Relaxed crystal structures

Al2WO6 (P42/mnm), relaxed in PBE:
{"group": "P4_2/mnm", "cell": {"a": 4.534, "c": 8.67}, "sites": [["W", "2a", 0, 0, 0], ["Al", "4e", 0, 0, 0.3362], ["O", "4f", 0.3048, 0.3048, 0], ["O", "8j", 0.3022, 0.3022, 0.3342]]}
